Relaxed point defects in Ti2N (I41/amd)

Each is one defect in a periodic cell, named by the atoms that it adds and removes. Nearby atoms may have rearranged, and its site needn't be the most stable one. Unless it was free, the lattice is the bulk crystal's, which may come from another functional.

One interstitial H atom (HN16Ti32), relaxed in r2SCAN with the lattice free:
49
Lattice="-8.2628 0 0 0 -8.2633 0 0 0 8.8383" pbc="T T T"
Ti -4.146 -6.199 0.151
Ti -0.014 -6.199 0.152
Ti -4.146 -2.068 0.151
Ti -0.014 -2.068 0.152
Ti -4.146 -4.133 2.032
Ti -0.014 -4.133 2.027
Ti -4.146 -0.002 2.033
Ti -0.014 -0.002 2.031
N -4.146 -6.2 2.196
N -0.014 -6.196 2.198
N -4.146 -2.067 2.196
N -0.014 -2.071 2.198
Ti -6.209 -6.194 2.358
Ti -2.082 -6.194 2.358
Ti -6.209 -2.073 2.358
Ti -2.082 -2.073 2.358
Ti -4.146 -6.2 4.241
Ti -0.014 -6.168 4.245
Ti -4.146 -2.067 4.241
Ti -0.014 -2.099 4.245
N -6.209 -6.197 4.406
N -2.082 -6.197 4.406
N -6.209 -2.07 4.406
N -2.082 -2.07 4.406
H -0.014 -0.002 4.386
Ti -6.199 -4.133 4.57
Ti -2.092 -4.133 4.57
Ti -6.193 -0.002 4.566
Ti -2.098 -0.002 4.566
Ti -6.206 -6.197 6.453
Ti -2.085 -6.197 6.453
Ti -6.206 -2.07 6.453
Ti -2.085 -2.07 6.453
N -6.211 -4.133 6.615
N -2.08 -4.133 6.615
N -6.21 -0.002 6.614
N -2.081 -0.002 6.614
Ti -4.146 -4.133 6.78
Ti -0.014 -4.133 6.777
Ti -4.146 -0.002 6.782
Ti -0.014 -0.002 6.783
Ti -6.211 -4.133 8.66
Ti -2.08 -4.133 8.66
Ti -6.211 -0.002 8.66
Ti -2.08 -0.002 8.66
N -4.146 -4.133 8.825
N -0.014 -4.133 8.823
N -4.146 -0.002 8.826
N -0.014 -0.002 8.825
